Relaxed crystal structures

Ho2Te5O13 (P-1), relaxed in r2SCAN+rVV10:
{"group": "P-1", "cell": {"a": 6.901, "b": 8.56, "c": 10.458, "alpha": 88.78, "beta": 86.68, "gamma": 74.96}, "sites": [["Ho", "2i", 0.0028, 0.2648, 0.2634], ["Ho", "2i", 0.4477, 0.4714, 0.3202], ["Te", "2i", 0.1249, 0.3468, 0.6064], ["Te", "2i", 0.1565, 0.8056, 0.1356], ["Te", "2i", 0.2737, 0.3951, 0.9813], ["Te", "2i", 0.2916, 0.8808, 0.4706], ["Te", "2i", 0.4332, 0.9043, 0.8036], ["O", "2i", 0.0451, 0.35, 0.0637], ["O", "2i", 0.0599, 0.8196, 0.533], ["O", "2i", 0.0616, 0.0178, 0.1925], ["O", "2i", 0.063, 0.2683, 0.7805], ["O", "2i", 0.123, 0.4903, 0.394], ["O", "2i", 0.2359, 0.496, 0.6844], ["O", "2i", 0.3114, 0.7341, 0.7907], ["O", "2i", 0.3318, 0.7411, 0.269], ["O", "2i", 0.3324, 0.2241, 0.2779], ["O", "2i", 0.3359, 0.5139, 0.1151], ["O", "2i", 0.3422, 0.9841, 0.6245], ["O", "2i", 0.4602, 0.1926, 0.0173], ["O", "2i", 0.4657, 0.6726, 0.4969]]}

Ho2(SO4)3 (Pbcn), relaxed in r2SCAN+rVV10:
{"group": "Pbcn", "cell": {"a": 12.553, "b": 9.178, "c": 9.238}, "sites": [["Ho", "8d", 0.3804, 0.2491, 0.4601], ["S", "4c", 0, 0.4673, 0.25], ["S", "8d", 0.3533, 0.3989, 0.1152], ["O", "8d", 0.0527, 0.3745, 0.142], ["O", "8d", 0.0808, 0.5594, 0.3206], ["O", "8d", 0.4619, 0.3444, 0.0888], ["O", "8d", 0.3194, 0.3609, 0.2631], ["O", "8d", 0.3508, 0.5583, 0.0989], ["O", "8d", 0.2807, 0.3319, 0.0091]]}

Ho2(SO4)3 (Pbcn), relaxed in r2SCAN:
{"group": "Pbcn", "cell": {"a": 12.774, "b": 9.203, "c": 9.287}, "sites": [["Ho", "8d", 0.3823, 0.2494, 0.4629], ["S", "4c", 0, 0.4667, 0.25], ["S", "8d", 0.3542, 0.3939, 0.1124], ["O", "8d", 0.0576, 0.3741, 0.1483], ["O", "8d", 0.0754, 0.5585, 0.3282], ["O", "8d", 0.4589, 0.3366, 0.0784], ["O", "8d", 0.3271, 0.3592, 0.2627], ["O", "8d", 0.353, 0.5527, 0.0935], ["O", "8d", 0.2772, 0.3275, 0.0143]]}

Ho2(SO4)3 (P2/c), relaxed in r2SCAN+rVV10:
{"group": "P2/c", "cell": {"a": 9.85, "b": 6.495, "c": 6.832, "beta": 91}, "sites": [["Ho", "4g", 0.2677, 0.1708, -0.0305], ["S", "2e", 0, 0.1531, 0.25], ["S", "4g", 0.3594, 0.283, 0.4744], ["O", "4g", 0.0816, 0.2864, 0.1213], ["O", "4g", 0.0934, 0.0197, 0.3618], ["O", "4g", 0.2954, 0.5192, 0.9322], ["O", "4g", 0.2808, 0.1755, 0.6294], ["O", "4g", 0.3469, 0.1463, 0.2992], ["O", "4g", 0.5017, 0.2873, 0.5348]]}

Ho2(SO4)3 (C2), relaxed in r2SCAN+rVV10:
{"group": "C2", "cell": {"a": 8.711, "b": 4.382, "c": 11.814, "beta": 105.2}, "sites": [["Ho", "4c", 0.3506, 0, 0.1811], ["S", "2a", 0, 0.0217, 0], ["S", "4c", 0.7459, -0.0938, 0.3399], ["O", "4c", 0.8595, 0.2165, 1.0013], ["O", "4c", 0.045, 0.8335, 0.1066], ["O", "4c", 0.8341, 0.0237, 0.4483], ["O", "4c", 0.5761, -0.0012, 0.3042], ["O", "4c", 0.8155, 0.0054, 0.235], ["O", "4c", 0.7484, 0.5688, 0.3262]]}

HoOCl (P4/ncc), relaxed in r2SCAN+rVV10:
{"group": "P4/ncc", "origin": 2, "cell": {"a": 8.329, "c": 16.878}, "sites": [["Ho", "4c", 0.25, 0.25, 0.0672], ["Ho", "16g", 0.6493, 0.4491, 0.0683], ["O", "4b", 0.75, 0.25, 0], ["O", "16g", 0.1499, 0.4503, -0.0012], ["Cl", "4c", 0.25, 0.25, 0.8425], ["Cl", "16g", 0.6555, 0.4525, 0.8459]]}

HoB3O6 (R-3), relaxed in r2SCAN+rVV10:
{"group": "R-3", "cell": {"a": 6.589, "c": 17.363}, "sites": [["Ho", "6c", 0, 0, 0.315], ["B", "18f", 0.1932, -0.0307, 0.0903], ["O", "18f", 0.3723, -0.0439, 0.0612], ["O", "18f", 0.8073, 0.0293, 0.1003]]}

HoOBr (R-3m), relaxed in r2SCAN+rVV10:
{"group": "R-3m", "cell": {"a": 3.783, "c": 29.465}, "sites": [["Ho", "6c", 0, 0, 0.381], ["O", "6c", 0, 0, 0.3047], ["Br", "6c", 0, 0, 0.1125]]}

HoOBr (Pmmn), relaxed in r2SCAN+rVV10:
{"group": "Pmmn", "origin": 2, "cell": {"a": 4.107, "b": 3.792, "c": 8.933}, "sites": [["Ho", "2b", 0.25, 0.75, 0.1155], ["O", "2a", 0.25, 0.25, 0.9752], ["Br", "2a", 0.25, 0.25, 0.3462]]}
